Relaxed point defects in BMn2Pd6 (Fm-3m)

Each is one defect in a periodic cell, named by the atoms that it adds and removes. Nearby atoms may have rearranged, and its site needn't be the most stable one. Unless it was free, the lattice is the bulk crystal's, which may come from another functional.

One Mn vacancy (B6Mn11Pd36, net moment 50.1 μB), relaxed in r2SCAN:
53
Lattice="8.0151 -4.0076 4.0076 8.0151 4.0076 -4.0076 -4.0076 4.0076 8.0151" pbc="T T T"
Mn 10.021 2.019 -2.002
Pd 8.008 4.004 -1.945
B 0.021 0.028 0.023
Pd 13.982 0.001 0.004
Pd 4.013 1.945 -0.009
Pd 8.007 2.049 0.004
Pd 12.022 1.963 0.003
B 3.981 3.986 0.022
Pd 6.046 4.005 0.003
Pd 4.007 -0.002 1.945
Mn 6.01 -1.991 2.017
Mn 10.022 -2.006 2.014
Pd 12.021 0 1.961
Mn 5.993 2.004 2.003
Mn 10.018 2.003 2.004
Pd 8.007 4.004 1.958
Mn 6.009 6.013 2.003
Pd 8.011 0.003 2.05
Pd 4.013 4.016 2.062
Pd 8.005 -1.944 4.002
Pd 1.942 -0.007 4.014
B 3.979 0.023 3.984
Pd 6.045 0.007 4.001
Pd 9.96 0.003 4.004
Pd -0.007 1.945 4.011
Pd 8.011 1.957 4.005
Pd 12.021 2.047 4.007
Pd 4.007 2.063 4.01
B 0.021 3.985 3.98
Pd 2.061 4.017 4.009
Pd 5.966 4.014 4.015
B 8.018 4.008 4.011
Pd 10.071 4.009 4.008
Pd 4.013 5.977 4.014
Mn 6.019 -2.004 6.011
Pd 8.005 0.005 5.951
Mn 2.006 2.002 5.996
Mn 6.01 1.991 5.999
Mn 10.022 1.993 6.014
Pd 0.006 4.001 6.045
Pd 4.013 4.012 5.964
Mn 2.001 6.012 6.009
Pd 4.007 -0.003 6.052
Pd 8.02 4.008 6.063
Pd 5.967 -0.004 8.014
Pd 4.013 1.952 8.014
Pd 8.014 2.044 8.014
Pd 0.006 2.051 8.01
Pd -1.946 4.006 8.005
Pd 1.958 4 8.009
B 4.011 4.004 8.015
Pd 6.063 4.007 8.013
Pd 4.006 0.001 9.978
